Relaxed crystal structures

La2NiI2 (P-6m2), relaxed in r2SCAN:
{"group": "P-6m2", "cell": {"a": 4.186, "c": 12.374}, "sites": [["La", "2g", 0, 0, 0.1423], ["Ni", "1c", "1/3", "2/3", 0], ["I", "2i", "2/3", "1/3", 0.3217]]}

La2NiPd5 (P4/mmm), relaxed in r2SCAN:
{"group": "P4/mmm", "cell": {"a": 4.159, "c": 8.351}, "sites": [["La", "1a", 0, 0, 0], ["La", "1b", 0, 0, 0.5], ["Ni", "1c", 0.5, 0.5, 0], ["Pd", "1d", 0.5, 0.5, 0.5], ["Pd", "4i", 0, 0.5, 0.2441]]}

LaNiHg2 (Cmcm), relaxed in r2SCAN:
{"group": "Cmcm", "cell": {"a": 4.21, "b": 9.958, "c": 8.217}, "sites": [["La", "4c", 0, 0.0617, 0.25], ["Hg", "8f", 0, 0.3527, 0.0505], ["Ni", "4c", 0, 0.7825, 0.25]]}

LaAc3Ni (Pm-3m), relaxed in r2SCAN:
{"group": "Pm-3m", "cell": {"a": 5.838}, "sites": [["La", "1a", 0, 0, 0], ["Ni", "1b", 0.5, 0.5, 0.5], ["Ac", "3c", 0, 0.5, 0.5]]}

La3NiPd4 (P-6), relaxed in r2SCAN:
{"group": "P-6", "cell": {"a": 7.081, "c": 4.013}, "sites": [["La", "3k", 0.3553, 0.993, 0.5], ["Pd", "3j", 0.7601, 0.9906, 0], ["Ni", "1c", "1/3", "2/3", 0], ["Pd", "1e", "2/3", "1/3", 0]]}

La3NiPt4 (P-6), relaxed in r2SCAN:
{"group": "P-6", "cell": {"a": 7.006, "c": 4.103}, "sites": [["La", "3k", 0.359, 0.997, 0.5], ["Pt", "3j", 0.7608, 0.9869, 0], ["Ni", "1c", "1/3", "2/3", 0], ["Pt", "1e", "2/3", "1/3", 0]]}

Ba2LaNi (P-3m1), relaxed in r2SCAN:
{"group": "P-3m1", "cell": {"a": 4.28, "c": 21.839}, "sites": [["La", "2c", 0, 0, 0.079], ["Ni", "2d", "1/3", "2/3", 0.0009], ["Ba", "2d", "1/3", "2/3", 0.242], ["Ba", "2d", "2/3", "1/3", 0.4155]]}

Sr2LaNi (P-3m1), relaxed in r2SCAN:
{"group": "P-3m1", "cell": {"a": 4.175, "c": 21.316}, "sites": [["La", "2c", 0, 0, 0.0844], ["Ni", "2d", "1/3", "2/3", 0.0001], ["Sr", "2d", "1/3", "2/3", 0.2498], ["Sr", "2d", "2/3", "1/3", 0.4167]]}

Sr2LaNi (Cmcm), relaxed in r2SCAN:
{"group": "Cmcm", "cell": {"a": 4.003, "b": 36.341, "c": 4.219}, "sites": [["La", "4c", 0, 0.0395, 0.25], ["Ni", "4c", 0, 0.4787, 0.25], ["Sr", "4c", 0, 0.382, 0.25], ["Sr", "4c", 0, 0.206, 0.25]]}
